Relaxed crystal structures

SmBO3 (P-1), relaxed in PBE:
{"group": "P-1", "cell": {"a": 6.316, "b": 6.52, "c": 6.529, "alpha": 93.09, "beta": 106.07, "gamma": 106.95}, "sites": [["Sm", "2i", 0.0463, 0.2654, 0.332], ["Sm", "2i", 0.4421, 0.8129, 0.2223], ["B", "2i", 0.0167, 0.2401, 0.7798], ["B", "2i", 0.4787, 0.2733, 0.2653], ["O", "2i", 0.0461, 0.7768, 0.0362], ["O", "2i", 0.09, 0.645, 0.369], ["O", "2i", 0.151, 0.1316, 0.7145], ["O", "2i", 0.3722, 0.1282, 0.3866], ["O", "2i", 0.3847, 0.7969, 0.8381], ["O", "2i", 0.4237, 0.4597, 0.2495]]}

Lu3O3(BO3) (Cmc21), relaxed in PBE:
{"group": "Cmc2_1", "cell": {"a": 8.57, "b": 11.04, "c": 5.147}, "sites": [["Lu", "8b", 0.3205, 0.0974, 0.5], ["Lu", "4a", 0, 0.1007, 0.0507], ["B", "4a", 0, 0.257, 0.4951], ["O", "8b", 0.162, -0.0164, 0.2743], ["O", "8b", 0.1376, 0.2394, 0.352], ["O", "4a", 0, 0.4783, 0.2665], ["O", "4a", 0, 0.2688, 0.769]]}

Tb3BO6 (Cmc21), relaxed in PBE:
{"group": "Cmc2_1", "cell": {"a": 8.809, "b": 11.069, "c": 5.191}, "sites": [["Tb", "8b", 0.309, 0.1094, 0.5], ["Tb", "4a", 0, 0.1049, 0.0465], ["B", "4a", 0, 0.3066, 0.4473], ["O", "8b", 0.1601, -0.0131, 0.269], ["O", "8b", 0.1377, 0.2452, 0.3253], ["O", "4a", 0, 0.4353, 0.3424], ["O", "4a", 0, 0.2964, 0.7374]]}

LuBO3 (Cm), relaxed in PBE:
{"group": "Cm", "cell": {"a": 6.429, "b": 11.18, "c": 4.933, "beta": 115.9}, "sites": [["Lu", "2a", 0.172, 0, 0.517], ["Lu", "4b", 0.6641, 0.1677, 0.4907], ["B", "2a", 0.754, 0, -0.0123], ["B", "4b", 0.1198, 0.1221, -0.0111], ["O", "2a", 0.221, 0, 1.0011], ["O", "4b", 0.8839, 0.1097, 0.9766], ["O", "2a", 0.7404, 0, 0.2779], ["O", "4b", 0.2692, 0.1825, 0.2663], ["O", "2a", 0.5413, 0, 0.7063], ["O", "4b", 0.0858, 0.1733, 0.6992]]}

DyBO3 (P-1), relaxed in PBE:
{"group": "P-1", "cell": {"a": 6.188, "b": 6.389, "c": 6.407, "alpha": 92.59, "beta": 107, "gamma": 107.1}, "sites": [["Dy", "2i", 0.0453, 0.2679, 0.3326], ["Dy", "2i", 0.4433, 0.8184, 0.2235], ["B", "2i", 0.0182, 0.2381, 0.7816], ["B", "2i", 0.4775, 0.2777, 0.2639], ["O", "2i", 0.0472, 0.7769, 0.0323], ["O", "2i", 0.0892, 0.6445, 0.3728], ["O", "2i", 0.1538, 0.1258, 0.7176], ["O", "2i", 0.3686, 0.1286, 0.3867], ["O", "2i", 0.3862, 0.7956, 0.8416], ["O", "2i", 0.4235, 0.4685, 0.2498]]}

HfTaO3(BO3) (R3), relaxed in PBE:
{"group": "R3", "cell": {"a": 4.911, "c": 14.95}, "sites": [["Hf", "3a", 0, 0, 0], ["Ta", "3a", 0, 0, 0.482], ["B", "3a", 0, 0, 0.2436], ["O", "9b", 0.2789, -0.0116, 0.2449], ["O", "9b", 0.6433, 0.0031, 0.7484]]}

HoLu(BO3)2 (P-1), relaxed in PBE:
{"group": "P-1", "cell": {"a": 6.142, "b": 6.326, "c": 6.366, "alpha": 92.49, "beta": 107.48, "gamma": 106.94}, "sites": [["Ho", "2i", 0.0446, 0.2693, 0.331], ["Lu", "2i", 0.4463, 0.8214, 0.2243], ["B", "2i", 0.0169, 0.2365, 0.7803], ["B", "2i", 0.4762, 0.2805, 0.262], ["O", "2i", 0.0528, 0.779, 0.0348], ["O", "2i", 0.0893, 0.6451, 0.3769], ["O", "2i", 0.1564, 0.124, 0.7198], ["O", "2i", 0.3703, 0.1304, 0.3877], ["O", "2i", 0.3896, 0.7948, 0.846], ["O", "2i", 0.4202, 0.4727, 0.2479]]}
